Relaxed structures: BaYCu2Ge2

One point defect at a time was put into BaYCu2Ge2: Cu-on-Ge antisite; Y vacancy; Ba-on-Y antisite. The perfect cell has 24 atoms. Its lattice was held, and the atoms relaxed.

A neutral Cu-on-Ge antisite in BaYCu2Ge2 (P-3m1), 24-atom cell, relaxed in r2SCAN (VASP):
{"group": "P3m1", "cell": {"a": 8.703, "c": 8.117}, "sites": [["Ba", "1c", "2/3", "1/3", 0.0022], ["Ba", "3d", 0.164, 0.328, 0.0005], ["Cu", "1a", 0, 0, 0.3184], ["Cu", "1a", 0, 0, 0.6726], ["Cu", "1b", "1/3", "2/3", 0.7147], ["Cu", "3d", 0.3379, 0.169, 0.6765], ["Cu", "3d", 0.5004, 0.0009, 0.3058], ["Ge", "1b", "1/3", "2/3", 0.2719], ["Ge", "3d", 0.0003, 0.5001, 0.7139], ["Ge", "3d", 0.3282, 0.1641, 0.3098], ["Y", "1c", "2/3", "1/3", 0.498], ["Y", "3d", 0.1748, 0.3496, 0.5009]]}

A neutral Cu-on-Ge antisite in BaYCu2Ge2 (P-3m1), 24-atom cell, relaxed in PBEsol (VASP):
{"group": "P3m1", "cell": {"a": 8.665, "c": 7.921}, "sites": [["Ba", "1b", "1/3", "2/3", 0.0028], ["Ba", "3d", 0.3387, 0.1694, 0.9998], ["Cu", "1a", 0, 0, 0.7099], ["Cu", "1c", "2/3", "1/3", 0.3176], ["Cu", "1c", "2/3", "1/3", 0.6733], ["Cu", "3d", 0.0043, 0.5022, 0.6753], ["Cu", "3d", 0.167, 0.3339, 0.3108], ["Ge", "1a", 0, 0, 0.2768], ["Ge", "3d", 0.1669, 0.3337, 0.7101], ["Ge", "3d", 0.5024, 0.0048, 0.3101], ["Y", "1b", "1/3", "2/3", 0.4971], ["Y", "3d", 0.3207, 0.1603, 0.5014]]}

A neutral Y vacancy in BaYCu2Ge2 (P-3m1), 24-atom cell, relaxed in r2SCAN (VASP):
{"group": "P-3m1", "cell": {"a": 8.703, "c": 8.117}, "sites": [["Ba", "1a", 0, 0, 0], ["Ba", "3e", 0, 0.5, 0], ["Cu", "2d", "1/3", "2/3", 0.3196], ["Cu", "6i", 0.1611, 0.3222, 0.668], ["Ge", "2d", "1/3", "2/3", 0.7023], ["Ge", "6i", 0.1625, 0.3251, 0.3124], ["Y", "3f", 0, 0.5, 0.5]]}

A neutral Y vacancy in BaYCu2Ge2 (P-3m1), 24-atom cell, relaxed in PBEsol (VASP):
{"group": "P-3m1", "cell": {"a": 8.665, "c": 7.921}, "sites": [["Ba", "1a", 0, 0, 0], ["Ba", "3e", 0, 0.5, 0], ["Cu", "2d", "1/3", "2/3", 0.3203], ["Cu", "6i", 0.1623, 0.3245, 0.6685], ["Ge", "2d", "1/3", "2/3", 0.7017], ["Ge", "6i", 0.1617, 0.3235, 0.314], ["Y", "3f", 0, 0.5, 0.5]]}

A neutral Ba-on-Y antisite in BaYCu2Ge2 (P-3m1), 24-atom cell, relaxed in r2SCAN (VASP):
{"group": "P-3m1", "cell": {"a": 8.703, "c": 8.117}, "sites": [["Ba", "1a", 0, 0, 0], ["Ba", "1b", 0, 0, 0.5], ["Ba", "3e", 0, 0.5, 0], ["Cu", "2d", "1/3", "2/3", 0.3076], ["Cu", "6i", 0.1698, 0.3395, 0.705], ["Ge", "2d", "1/3", "2/3", 0.6945], ["Ge", "6i", 0.172, 0.3441, 0.281], ["Y", "3f", 0, 0.5, 0.5]]}

A neutral Ba-on-Y antisite in BaYCu2Ge2 (P-3m1), 24-atom cell, relaxed in PBEsol (VASP):
{"group": "P-3m1", "cell": {"a": 8.665, "c": 7.921}, "sites": [["Ba", "1a", 0, 0, 0], ["Ba", "1b", 0, 0, 0.5], ["Ba", "3e", 0, 0.5, 0], ["Cu", "2d", "1/3", "2/3", 0.3132], ["Cu", "6i", 0.1695, 0.339, 0.7019], ["Ge", "2d", "1/3", "2/3", 0.6922], ["Ge", "6i", 0.1717, 0.3434, 0.2842], ["Y", "3f", 0, 0.5, 0.5]]}
